Relaxed structures from a DFT study of one HF molecule in organosilicate glass (SiCOH) with two methyl groups to three Si (modelled as Si27C18O45H54)

They can include metastable forms, forms that only their symmetry keeps from distorting, and reference structures, such as a clean host or a free molecule. Many lattices were held, and may come from another functional. Learned potentials proposed many of the starting structures, and made any amorphous part.

A cell of the film with one added HF (18 C, 1 F, 55 H, 45 O and 27 Si atoms), relaxed in r2SCAN+rVV10:
146
Lattice="12.579 0.0609 0.2249 0.062 11.8359 0.0011 0.2299 -0.0009 12.4264" pbc="T T T"
F 0.102 6.839 0.055
H 0.342 7.763 0.165
C 6.651 8.887 0.208
H 10.348 2.157 0.265
C 11.372 2.541 0.302
O 8.061 11.372 0.266
O 0.928 9.241 0.438
Si 2.58 9.155 0.433
Si 4.291 11.786 0.439
H 2.941 4.328 0.477
O 3.128 10.671 0.573
H 9.019 5.799 0.738
H 5.932 8.273 0.758
O 3.659 1.341 1.036
Si 2.2 2.062 1.002
C 10.764 9.536 1.066
Si 6.979 10.469 1.092
H 6.101 6.126 1.164
Si 12.376 10.39 1.163
H 11.619 2.741 1.35
C 2.37 3.861 1.285
H 1.391 4.349 1.334
H 5.606 4.436 1.342
H 10.654 6.161 1.319
H 9.951 10.217 1.329
O 5.606 11.338 1.258
H 9.934 4.577 1.633
C 9.719 5.649 1.568
H 4.445 5.734 1.647
H 10.723 8.663 1.723
C 5.489 5.442 1.76
H 2.637 7.133 1.807
C 3.058 8.142 1.887
H 4.136 8.059 2.037
O 1.23 1.399 2.12
H 2.895 4.04 2.227
O 0.184 10.828 2.446
H 9.008 1.964 2.516
O 7.575 10.205 2.581
H 2.637 8.605 2.786
O 8.499 7.766 3.025
Si 0.432 0.43 3.123
Si 8.984 6.219 3.148
O 7.687 5.289 3.516
Si 6.058 5.427 3.506
H 8.451 0.73 3.646
C 8.841 1.749 3.578
O 11.627 1.223 3.747
Si 8.171 9.209 3.719
H 10.471 10.101 3.759
H 8.073 2.443 3.935
H 2.805 5.428 3.925
H 1.045 5.377 4.176
O 5.405 4.167 4.296
O 5.649 6.785 4.33
O 1.342 0.163 4.434
O 10.053 6.083 4.384
Si 10.407 1.983 4.503
C 9.687 9.897 4.493
O 10.783 3.57 4.609
C 2.015 5.43 4.68
O 7.021 8.968 4.864
H 9.492 10.816 5.051
H 4.974 1.301 5.159
O 1.899 2.604 5.21
H 2.073 6.392 5.203
H 10.078 9.154 5.199
Si 10.322 4.888 5.443
Si 6.367 7.637 5.513
H 6.657 1.674 5.562
Si 1.566 1.109 5.727
Si 5.272 3.638 5.842
C 5.617 1.841 5.861
Si 2.238 4.06 5.885
O 10.312 1.427 6.041
O 7.543 6.751 6.196
O 8.974 4.554 6.287
O 3.781 4.01 6.412
H 7.35 11.065 6.381
O 11.509 5.317 6.466
O 2.766 0.554 6.646
O 0.23 1.066 6.62
O 5.29 7.999 6.655
O 6.353 4.44 6.762
H 5.483 1.402 6.851
H 11.688 9.291 6.871
Si 7.702 5.318 6.968
H 12.732 7.87 6.986
O 1.215 4.241 7.151
O 4.091 10.212 7.242
H 8.767 10.415 7.222
H 8.387 0.317 7.25
Si 11.331 1.564 7.296
C 7.975 11.169 7.274
C 12.12 8.564 7.569
Si 12.209 4.511 7.717
O 11.415 3.085 7.831
O 1.533 10.429 7.838
Si 2.932 11.213 7.751
Si 4.874 8.952 7.886
H 11.298 7.995 8.012
O 10.803 0.563 8.448
Si 0.513 9.422 8.603
O 6.168 9.495 8.696
H 4.133 2.911 8.786
C 7.982 5.605 8.762
Si 6.964 10.925 8.775
O 5.838 0.32 8.916
H 8.793 6.325 8.915
O 3.919 8.153 8.902
H 7.08 6.02 9.225
O 3.307 11.813 9.207
H 8.241 4.679 9.285
C 12.033 5.373 9.325
H 2.502 5.48 9.307
H 12.539 6.34 9.359
H 10.978 5.523 9.573
O 1.365 8.438 9.58
O 12.076 10.38 9.732
Si 4.552 0.739 9.825
C 4.303 2.556 9.808
H 8.086 2.095 9.906
Si 11.422 11.848 9.872
Si 2.802 7.813 10.035
H 12.472 4.748 10.11
O 7.861 10.877 10.131
H 5.167 3.095 10.21
C 2.728 5.993 10.248
O 12.453 1.099 10.403
H 3.418 2.819 10.396
H 3.704 5.631 10.593
O 10.206 11.749 10.929
C 8.019 1.797 10.959
H 1.973 5.719 10.99
Si 8.542 0.04 11.176
O 4.847 0.146 11.31
H 6.986 1.941 11.288
O 3.253 8.522 11.437
H 8.652 2.474 11.542
H 6.481 9.066 11.631
Si 12.77 1.321 11.987
O 1.73 1.761 11.971
H 11.627 3.493 12.189
H 7.806 8.308 12.53
H 10.825 9.199 12.463
O 12.658 11.688 12.647

A cell of the film with one added HF (18 C, 1 F, 55 H, 45 O and 27 Si atoms), relaxed in r2SCAN+rVV10:
146
Lattice="12.579 0.0609 0.2249 0.062 11.8359 0.0011 0.2299 -0.0009 12.4264" pbc="T T T"
H 7.394 8.25 0.225
O 0.96 9.633 0.159
C 11.453 2.847 0.259
O 8.158 11.237 0.263
O 12.035 0.09 0.382
H 2.94 4.292 0.445
C 6.52 8.891 0.385
Si 2.514 9.215 0.354
Si 4.363 11.763 0.496
H 9.075 6.01 0.664
O 3.356 10.539 0.765
O 3.666 1.311 1.04
Si 2.208 2.025 1.019
H 5.816 8.361 1.034
H 6.062 6.112 1.126
C 10.829 9.468 1.081
Si 12.336 10.499 1.113
Si 7.02 10.484 1.161
H 11.63 2.988 1.331
C 2.387 3.829 1.266
H 1.405 4.309 1.338
H 5.561 4.424 1.326
H 10.703 6.231 1.316
O 5.752 11.505 1.275
H 2.239 7.01 1.434
H 9.961 10.033 1.426
H 9.893 4.668 1.482
C 9.737 5.75 1.497
C 5.468 5.432 1.746
H 4.422 5.732 1.671
C 2.669 7.979 1.71
H 10.951 8.588 1.721
H 3.709 7.822 2.009
O 1.257 1.407 2.169
H 2.926 4.019 2.198
O 0.221 10.813 2.421
H 9.031 1.89 2.503
H 2.131 8.347 2.591
O 7.634 10.255 2.646
O 8.514 7.791 3.039
Si 0.45 0.4 3.13
Si 9.007 6.246 3.106
O 7.721 5.291 3.442
Si 6.091 5.42 3.473
C 8.857 1.713 3.571
H 8.459 0.699 3.669
O 11.641 1.185 3.752
Si 8.213 9.224 3.761
H 10.527 10.055 3.805
H 8.093 2.424 3.901
H 2.857 5.413 3.886
H 1.098 5.35 4.14
O 5.466 4.16 4.285
O 10.09 6.071 4.322
O 5.698 6.784 4.293
O 1.357 0.13 4.444
Si 10.425 1.964 4.487
C 9.742 9.869 4.543
O 10.803 3.554 4.553
C 2.068 5.409 4.643
O 7.048 8.976 4.889
H 9.574 10.793 5.104
H 5.028 1.289 5.162
O 1.972 2.581 5.187
H 2.119 6.371 5.166
H 10.116 9.114 5.244
Si 10.36 4.879 5.385
Si 6.402 7.62 5.496
H 6.708 1.659 5.585
Si 1.608 1.096 5.715
Si 5.326 3.634 5.832
C 5.664 1.833 5.867
Si 2.294 4.044 5.854
O 10.338 1.441 6.038
O 9.022 4.556 6.246
O 7.584 6.739 6.17
O 3.833 4.008 6.395
O 11.566 5.308 6.385
H 7.401 11.071 6.406
O 2.801 0.531 6.64
O 0.273 1.1 6.61
O 5.305 7.947 6.629
O 6.408 4.43 6.753
H 5.513 1.406 6.86
Si 7.757 5.311 6.951
H 12.473 7.93 7.008
H 11.534 9.429 6.986
O 1.257 4.231 7.109
O 4.123 10.176 7.213
H 8.445 0.269 7.334
Si 11.371 1.588 7.28
H 8.782 10.359 7.256
C 8.008 11.133 7.315
C 11.967 8.664 7.642
Si 12.251 4.528 7.659
Si 2.953 11.167 7.72
O 11.445 3.111 7.809
O 1.553 10.381 7.772
Si 4.878 8.898 7.854
H 11.144 8.165 8.164
O 10.86 0.581 8.434
Si 0.508 9.447 8.6
C 8.047 5.589 8.742
O 6.173 9.431 8.68
H 4.153 2.836 8.809
O 3.909 8.093 8.848
Si 6.96 10.857 8.782
H 8.806 6.359 8.913
O 5.86 0.256 8.973
H 8.366 4.668 9.242
C 12.073 5.435 9.24
H 7.126 5.936 9.222
O 3.32 11.737 9.192
H 12.607 6.388 9.251
H 2.502 5.467 9.454
H 11.02 5.626 9.468
O 1.357 8.407 9.517
C 4.288 2.478 9.836
O 12.198 10.475 9.787
Si 11.39 0.061 9.876
Si 4.543 0.66 9.854
H 7.921 2.019 9.971
H 12.483 4.812 10.043
Si 2.803 7.846 10.016
H 8.7 9.276 10.239
O 7.873 10.738 10.153
H 5.133 3.02 10.272
F 9.245 8.495 10.302
H 3.381 2.731 10.393
C 2.718 6.042 10.36
O 12.4 1.195 10.457
H 3.681 5.698 10.752
O 10.186 11.74 10.859
C 7.914 1.683 11.014
H 1.946 5.812 11.103
Si 8.609 11.799 11.188
O 4.813 0.058 11.336
O 3.278 8.655 11.348
H 6.895 1.77 11.398
H 8.545 2.367 11.592
H 6.265 9.045 11.84
Si 12.691 1.448 12.04
O 1.706 1.689 12.013
H 11.899 3.79 12.176
H 10.853 9.128 12.486
H 10.618 2.63 12.551

A cell of the film with one added HF (18 C, 1 F, 55 H, 45 O and 27 Si atoms), relaxed in r2SCAN+rVV10:
146
Lattice="12.579 0.0609 0.2249 0.062 11.8359 0.0011 0.2299 -0.0009 12.4264" pbc="T T T"
O 0.966 9.697 0.144
H 7.394 8.23 0.307
O 8.195 11.223 0.299
O 11.978 0.1 0.421
H 2.962 4.247 0.379
C 6.528 8.893 0.415
Si 2.502 9.216 0.352
Si 4.37 11.753 0.511
H 9.073 5.952 0.681
O 3.397 10.502 0.775
Si 2.195 1.999 1.009
H 5.786 8.387 1.042
O 3.65 1.281 1.083
C 10.852 9.437 1.119
Si 12.33 10.508 1.136
H 11.615 3 1.183
C 2.371 3.813 1.19
H 1.39 4.298 1.204
H 6.029 6.114 1.164
Si 7.036 10.49 1.178
H 10.69 6.25 1.341
O 5.772 11.516 1.277
H 5.551 4.418 1.366
H 2.197 6.99 1.375
H 9.934 4.66 1.533
C 9.741 5.736 1.522
H 9.972 9.98 1.464
H 4.401 5.714 1.722
C 2.606 7.957 1.689
C 5.451 5.425 1.788
H 11.02 8.57 1.764
H 3.635 7.806 2.027
H 2.869 4.036 2.138
O 1.224 1.441 2.174
O 0.228 10.827 2.436
H 9.019 1.854 2.492
H 2.021 8.291 2.554
O 7.637 10.264 2.672
Si 0.445 0.416 3.139
Si 8.982 6.253 3.109
O 8.517 7.799 3.054
O 7.716 5.298 3.477
Si 6.079 5.422 3.512
C 8.84 1.689 3.562
H 8.447 0.674 3.668
F 12.138 7.549 3.678
O 11.63 1.186 3.774
Si 8.214 9.235 3.784
H 8.068 2.397 3.88
H 2.898 5.396 3.886
H 10.561 9.986 3.87
H 11.419 7.027 4.024
H 1.141 5.398 4.124
O 5.476 4.159 4.332
O 10.089 6.09 4.339
O 5.691 6.788 4.325
O 1.364 0.155 4.446
Si 10.4 1.959 4.484
O 10.754 3.561 4.527
C 2.106 5.426 4.639
C 9.74 9.863 4.583
O 7.047 8.979 4.904
H 2.181 6.396 5.143
H 9.579 10.811 5.103
H 5.039 1.292 5.203
O 1.964 2.607 5.187
H 10.064 9.128 5.329
Si 10.332 4.859 5.397
Si 6.386 7.639 5.523
H 6.716 1.673 5.63
Si 1.6 1.123 5.718
C 5.67 1.838 5.911
Si 5.319 3.633 5.877
Si 2.294 4.065 5.856
O 10.309 1.474 6.045
O 8.987 4.564 6.242
O 7.563 6.754 6.209
O 3.823 4.011 6.425
O 11.541 5.303 6.38
H 7.381 11.067 6.442
O 0.251 1.126 6.592
H 0.19 7.859 6.647
O 5.289 7.99 6.642
O 2.785 0.57 6.659
O 6.388 4.442 6.807
H 11.746 9.35 6.759
H 5.522 1.405 6.903
Si 7.737 5.322 6.977
O 1.245 4.256 7.102
O 4.081 10.204 7.248
Si 11.353 1.6 7.28
H 8.77 10.377 7.296
H 8.416 0.282 7.358
C 7.988 11.141 7.35
C 12.14 8.6 7.454
Si 12.243 4.536 7.659
O 11.435 3.123 7.822
O 1.521 10.458 7.826
Si 2.932 11.22 7.755
H 11.296 8.029 7.851
Si 4.854 8.931 7.876
O 10.84 0.589 8.423
Si 0.497 9.421 8.541
O 6.138 9.46 8.71
C 8.08 5.594 8.761
O 3.886 8.092 8.845
Si 6.943 10.881 8.828
H 4.174 2.894 8.86
H 8.851 6.359 8.896
O 5.828 0.286 8.967
C 12.066 5.454 9.234
H 12.585 6.414 9.232
O 3.298 11.802 9.219
H 8.416 4.675 9.251
H 7.175 5.943 9.269
H 2.479 5.468 9.448
H 11.013 5.62 9.477
O 1.334 8.407 9.499
O 12.039 10.348 9.678
Si 11.419 11.828 9.841
Si 4.538 0.699 9.876
C 4.306 2.521 9.882
H 12.5 4.843 10.033
Si 2.779 7.849 10.009
H 7.95 2.078 10.089
O 7.811 10.805 10.2
H 5.16 3.045 10.324
O 12.466 1.03 10.421
H 3.404 2.78 10.444
C 2.692 6.044 10.354
H 3.657 5.702 10.745
O 10.176 11.742 10.853
C 7.933 1.703 11.118
H 1.924 5.813 11.099
Si 8.602 11.798 11.218
O 3.25 8.658 11.338
O 4.804 0.081 11.352
H 6.906 1.774 11.49
H 8.551 2.364 11.733
H 6.322 9.045 11.848
Si 12.703 1.383 11.995
O 1.718 1.598 12.008
H 12.008 3.767 12.019
H 10.653 2.675 12.342
C 11.717 2.845 12.531
H 10.885 9.092 12.524

A cell of the film with one added HF (18 C, 1 F, 55 H, 45 O and 27 Si atoms), relaxed in r2SCAN+rVV10:
146
Lattice="12.579 0.0609 0.2249 0.062 11.8359 0.0011 0.2299 -0.0009 12.4264" pbc="T T T"
H 7.421 8.258 0.24
O 0.954 9.539 0.251
O 8.163 11.256 0.29
H 2.9 4.31 0.449
C 6.54 8.897 0.358
Si 2.542 9.205 0.356
O 12.152 11.88 0.399
Si 4.35 11.781 0.478
H 9.13 5.977 0.696
O 3.311 10.579 0.743
O 3.664 1.333 1.032
Si 2.198 2.028 0.995
H 5.814 8.361 0.978
H 6.024 6.102 1.134
C 10.814 9.457 1.124
Si 12.338 10.459 1.136
Si 7.01 10.49 1.154
H 11.609 2.937 1.267
C 2.336 3.833 1.256
H 1.344 4.294 1.307
O 5.73 11.496 1.26
H 5.601 4.394 1.354
H 10.746 6.242 1.375
H 2.4 6.976 1.376
H 9.943 10.054 1.396
C 9.785 5.747 1.544
H 9.959 4.668 1.553
H 4.408 5.653 1.696
C 2.817 7.947 1.666
C 5.466 5.402 1.764
H 10.903 8.616 1.819
H 3.877 7.811 1.893
O 1.244 1.385 2.135
H 2.849 4.03 2.201
H 9.01 1.911 2.509
O 0.201 10.801 2.47
H 2.319 8.249 2.594
O 7.593 10.249 2.649
O 8.531 7.808 3.045
Si 0.435 0.433 3.134
Si 9.019 6.262 3.134
O 7.727 5.31 3.448
Si 6.096 5.426 3.488
H 0.312 9.48 3.485
C 8.84 1.736 3.578
H 8.441 0.723 3.68
O 11.622 1.211 3.733
H 10.428 10.269 3.74
Si 8.207 9.239 3.764
H 8.078 2.448 3.91
H 2.84 5.434 3.9
F 0.33 8.647 3.948
H 1.082 5.383 4.158
O 5.484 4.17 4.314
O 5.697 6.796 4.296
O 1.337 0.15 4.443
O 10.076 6.09 4.369
Si 10.409 1.984 4.492
C 9.727 9.941 4.512
O 10.794 3.57 4.57
C 2.053 5.43 4.66
O 7.063 8.974 4.906
H 10.232 9.169 5.103
H 5.024 1.297 5.156
O 1.958 2.595 5.179
H 2.106 6.393 5.18
H 9.517 10.792 5.164
Si 10.346 4.887 5.415
Si 6.394 7.628 5.506
H 6.7 1.661 5.596
Si 1.598 1.114 5.719
C 5.654 1.832 5.872
Si 5.318 3.632 5.853
Si 2.281 4.056 5.858
O 10.334 1.446 6.036
O 7.559 6.73 6.191
O 9.002 4.547 6.263
O 3.82 4.009 6.399
O 11.543 5.304 6.43
H 7.38 11.055 6.427
O 2.791 0.543 6.634
O 0.262 1.112 6.609
O 5.296 7.976 6.628
O 6.391 4.419 6.797
H 5.497 1.392 6.859
H 12.641 7.981 6.857
H 11.574 9.378 6.893
Si 7.739 5.305 6.969
O 1.245 4.218 7.119
O 4.078 10.181 7.238
H 8.424 0.263 7.342
Si 11.358 1.582 7.287
H 8.764 10.353 7.281
C 7.989 11.125 7.334
C 12.052 8.619 7.523
Si 12.244 4.512 7.685
Si 2.927 11.195 7.736
O 11.431 3.098 7.838
O 1.513 10.437 7.804
Si 4.86 8.912 7.864
H 11.262 8.011 7.974
O 10.843 0.561 8.425
Si 0.489 9.423 8.554
O 6.14 9.449 8.701
H 4.152 2.88 8.812
C 8.056 5.6 8.755
O 3.897 8.07 8.838
Si 6.942 10.873 8.81
O 5.823 0.275 8.937
H 8.861 6.331 8.887
H 7.16 6.003 9.239
O 3.289 11.789 9.197
H 8.34 4.677 9.272
C 12.088 5.403 9.279
H 12.593 6.371 9.28
H 2.501 5.46 9.511
H 11.036 5.553 9.54
O 1.342 8.4 9.49
O 12.089 10.375 9.735
Si 4.533 0.694 9.841
C 4.299 2.515 9.836
Si 11.422 11.837 9.858
H 7.96 2.066 10.027
Si 2.789 7.855 10.006
H 12.543 4.788 10.063
O 7.812 10.81 10.183
H 5.159 3.044 10.259
O 12.437 1.077 10.433
H 3.405 2.78 10.408
C 2.704 6.062 10.403
H 3.665 5.733 10.814
O 10.178 11.735 10.871
C 7.939 1.716 11.066
H 1.926 5.851 11.144
Si 8.594 11.809 11.202
O 4.803 0.087 11.322
O 3.26 8.705 11.314
H 6.912 1.804 11.433
H 8.561 2.39 11.663
H 6.329 9.053 11.794
Si 12.706 1.389 12.007
O 1.709 1.678 11.988
H 11.841 3.708 12.096
H 10.597 2.518 12.506
H 10.879 9.061 12.542
C 11.656 2.769 12.625

A cell of the film with one added HF (18 C, 1 F, 55 H, 45 O and 27 Si atoms), relaxed in r2SCAN+rVV10:
146
Lattice="12.579 0.0609 0.2249 0.062 11.8359 0.0011 0.2299 -0.0009 12.4264" pbc="T T T"
O 1.054 9.576 0.16
H 7.489 8.248 0.335
O 8.252 11.284 0.34
O 12.162 11.843 0.311
H 3.097 4.188 0.369
C 6.632 8.925 0.408
Si 2.586 9.101 0.378
Si 4.414 11.722 0.477
O 3.515 10.396 0.632
H 8.924 5.873 0.696
Si 2.212 1.981 0.991
H 5.858 8.418 0.994
O 3.61 1.17 1.117
C 10.922 9.4 1.095
Si 12.417 10.453 1.092
H 11.64 2.91 1.241
C 2.48 3.781 1.176
H 1.521 4.31 1.183
H 6.016 6.206 1.207
H 10.574 6.22 1.238
Si 7.097 10.515 1.198
O 5.805 11.514 1.266
H 5.605 4.499 1.355
H 10.048 9.968 1.42
H 9.864 4.625 1.528
C 9.649 5.697 1.498
H 2.243 7.011 1.65
H 4.396 5.732 1.715
C 5.454 5.486 1.807
C 2.716 7.982 1.831
H 11.051 8.54 1.758
O 1.179 1.472 2.129
H 2.984 3.978 2.127
H 3.752 7.809 2.135
O 0.286 10.82 2.388
H 9.017 1.853 2.466
H 2.206 8.451 2.68
O 7.666 10.281 2.702
O 8.519 7.796 3.045
Si 0.446 0.419 3.103
Si 8.974 6.239 3.119
C 8.836 1.699 3.537
O 7.686 5.313 3.51
Si 6.055 5.445 3.535
H 8.427 0.692 3.652
O 11.612 1.138 3.748
Si 8.231 9.22 3.795
H 8.078 2.424 3.851
H 2.84 5.354 3.871
H 10.554 10.028 3.852
H 1.093 5.4 4.203
O 5.431 4.167 4.319
O 10.083 6.056 4.31
O 1.386 0.168 4.398
O 5.665 6.792 4.387
Si 10.398 1.943 4.465
O 10.783 3.533 4.536
C 9.767 9.837 4.588
C 2.087 5.416 4.661
O 7.066 8.967 4.918
H 5.019 1.291 5.167
O 1.947 2.603 5.2
H 2.219 6.384 5.157
H 9.603 10.753 5.162
H 10.134 9.068 5.277
Si 10.345 4.859 5.37
H 6.7 1.662 5.585
Si 6.406 7.637 5.561
Si 1.595 1.107 5.698
C 5.657 1.828 5.875
Si 5.312 3.626 5.861
Si 2.289 4.054 5.88
O 10.295 1.43 6.017
O 9.012 4.548 6.244
O 7.584 6.742 6.228
O 3.82 3.996 6.437
O 11.557 5.289 6.364
H 7.375 10.985 6.481
O 2.774 0.547 6.642
O 0.235 1.067 6.552
O 5.343 8.014 6.708
O 6.401 4.424 6.775
H 0.196 7.845 6.755
H 11.758 9.341 6.833
H 5.516 1.387 6.864
Si 7.755 5.295 6.973
O 1.242 4.25 7.128
Si 11.343 1.566 7.246
O 4.088 10.208 7.271
H 8.742 10.263 7.343
H 8.459 0.182 7.356
C 7.993 11.061 7.381
C 12.149 8.604 7.543
Si 12.226 4.512 7.646
O 11.44 3.086 7.782
Si 2.943 11.232 7.771
H 11.299 8.045 7.947
Si 4.858 8.946 7.926
O 1.538 10.463 7.89
O 10.835 0.566 8.402
Si 0.501 9.45 8.616
H 4.209 2.95 8.83
C 8.059 5.55 8.767
O 6.095 9.495 8.818
H 8.828 6.313 8.924
O 3.848 8.107 8.857
Si 6.948 10.896 8.872
O 5.865 0.334 8.951
O 3.269 0.017 9.212
C 11.982 5.403 9.23
H 2.28 5.471 9.18
H 8.385 4.626 9.257
H 7.146 5.895 9.266
H 12.478 6.374 9.267
H 10.915 5.544 9.422
O 1.325 8.458 9.613
O 12.042 10.387 9.737
Si 11.418 11.872 9.843
Si 4.576 0.76 9.855
C 4.335 2.579 9.854
H 12.387 4.787 10.039
Si 2.739 7.75 9.982
H 7.904 2.123 10.127
C 2.576 5.929 10.128
O 7.814 10.862 10.248
H 5.177 3.114 10.304
O 12.469 1.094 10.383
H 3.423 2.829 10.404
H 3.543 5.506 10.416
H 1.838 5.653 10.888
O 10.181 11.827 10.863
C 7.925 1.762 11.161
O 4.85 0.154 11.336
F 5.441 6.719 11.302
Si 8.612 11.864 11.253
O 3.306 8.347 11.42
H 4.791 7.395 11.459
H 6.912 1.832 11.566
H 8.559 2.439 11.743
H 6.484 9.084 11.82
Si 12.741 1.372 11.967
O 1.749 1.628 11.97
H 11.923 3.705 12.083
H 10.646 2.537 12.443
H 10.953 9.032 12.508
C 11.706 2.762 12.594

A cell of the film with one added HF (18 C, 1 F, 55 H, 45 O and 27 Si atoms), relaxed in r2SCAN+rVV10:
146
Lattice="12.579 0.0609 0.2249 0.062 11.8359 0.0011 0.2299 -0.0009 12.4264" pbc="T T T"
O 0.951 9.582 0.199
H 7.411 8.241 0.286
O 8.173 11.264 0.283
O 12.054 0.06 0.36
H 2.973 4.271 0.37
C 6.541 8.902 0.373
Si 2.52 9.201 0.356
Si 4.353 11.773 0.475
H 9.037 5.939 0.696
O 3.342 10.548 0.728
Si 2.2 2.032 0.993
H 5.786 8.4 0.987
O 3.652 1.309 1.051
C 10.824 9.476 1.123
Si 12.344 10.491 1.13
C 2.398 3.842 1.197
H 1.423 4.339 1.234
H 6.112 6.175 1.235
Si 7.024 10.502 1.15
H 11.614 2.953 1.268
H 10.666 6.273 1.3
O 5.74 11.504 1.253
H 5.658 4.433 1.395
H 9.959 10.059 1.442
H 9.943 4.677 1.544
C 9.731 5.75 1.522
H 2.308 7.006 1.468
H 4.447 5.713 1.681
C 2.724 7.986 1.727
C 5.5 5.449 1.785
H 10.932 8.61 1.783
H 3.771 7.854 2.013
O 1.231 1.453 2.149
H 2.919 4.049 2.135
O 0.23 10.841 2.426
H 9.028 1.928 2.488
H 2.193 8.352 2.613
O 7.614 10.268 2.646
O 8.509 7.812 3.05
Si 0.45 0.436 3.122
Si 9.011 6.271 3.13
O 7.725 5.314 3.474
Si 6.1 5.44 3.53
H 8.46 0.727 3.645
C 8.854 1.743 3.554
O 11.635 1.206 3.751
Si 8.201 9.25 3.765
H 10.512 10.103 3.818
H 8.086 2.447 3.891
H 2.85 5.405 3.886
H 1.097 5.395 4.179
O 5.468 4.176 4.318
O 10.096 6.103 4.341
O 5.691 6.808 4.32
O 1.372 0.173 4.426
Si 10.418 1.99 4.479
O 10.798 3.581 4.548
C 9.725 9.904 4.551
C 2.079 5.434 4.66
O 7.039 9.001 4.895
H 9.544 10.819 5.119
H 5.031 1.315 5.197
O 1.978 2.612 5.198
H 2.17 6.4 5.169
H 10.103 9.146 5.247
Si 10.359 4.898 5.394
Si 6.4 7.653 5.519
H 6.714 1.688 5.609
Si 1.606 1.124 5.712
C 5.671 1.857 5.9
Si 5.328 3.654 5.872
Si 2.296 4.07 5.875
O 10.319 1.471 6.029
O 9.017 4.576 6.246
O 7.588 6.767 6.175
O 3.833 4.035 6.421
O 11.563 5.319 6.4
H 7.372 11.075 6.426
O 2.786 0.552 6.648
O 0.255 1.121 6.581
O 5.308 7.979 6.65
O 6.41 4.465 6.78
H 5.53 1.425 6.893
H 12.613 7.927 6.941
H 11.595 9.371 6.894
Si 7.763 5.341 6.963
O 1.253 4.251 7.124
O 4.075 10.181 7.219
H 8.413 0.285 7.341
Si 11.357 1.598 7.269
H 8.755 10.377 7.284
C 7.979 11.147 7.334
C 12.035 8.62 7.56
Si 12.245 4.532 7.672
Si 2.922 11.188 7.731
O 11.44 3.117 7.816
O 1.508 10.424 7.781
Si 4.857 8.925 7.874
H 11.216 8.06 8.02
O 10.845 0.581 8.409
Si 0.487 9.44 8.574
C 8.089 5.646 8.741
O 6.132 9.472 8.709
H 4.069 2.845 8.774
O 3.885 8.096 8.846
Si 6.93 10.898 8.811
O 5.805 0.294 8.932
H 8.897 6.377 8.857
H 7.199 6.05 9.233
O 3.281 11.749 9.205
H 8.372 4.729 9.267
C 12.056 5.425 9.261
H 12.561 6.393 9.278
H 2.413 5.484 9.4
H 10.998 5.572 9.498
O 1.338 8.427 9.516
O 12.095 10.413 9.738
Si 4.508 0.697 9.837
C 4.23 2.507 9.805
Si 11.419 11.873 9.851
Si 2.779 7.837 10.007
H 7.95 2.109 10.051
H 12.493 4.806 10.053
H 5.07 3.076 10.214
O 7.8 10.841 10.184
C 2.671 6.03 10.314
O 12.428 1.124 10.417
H 3.328 2.758 10.371
H 3.644 5.659 10.652
O 10.166 11.774 10.85
C 7.921 1.743 11.083
H 1.921 5.793 11.077
F 5.919 5.13 11.222
Si 8.587 11.838 11.2
O 4.798 0.103 11.321
H 6.89 1.826 11.439
O 3.259 8.623 11.351
H 8.535 2.413 11.694
H 6.356 9.048 11.796
Si 12.702 1.409 11.998
O 1.711 1.669 11.989
H 11.894 3.748 12.109
H 5.854 5.275 12.148
H 10.613 2.585 12.477
H 10.859 9.117 12.533
C 11.675 2.806 12.621
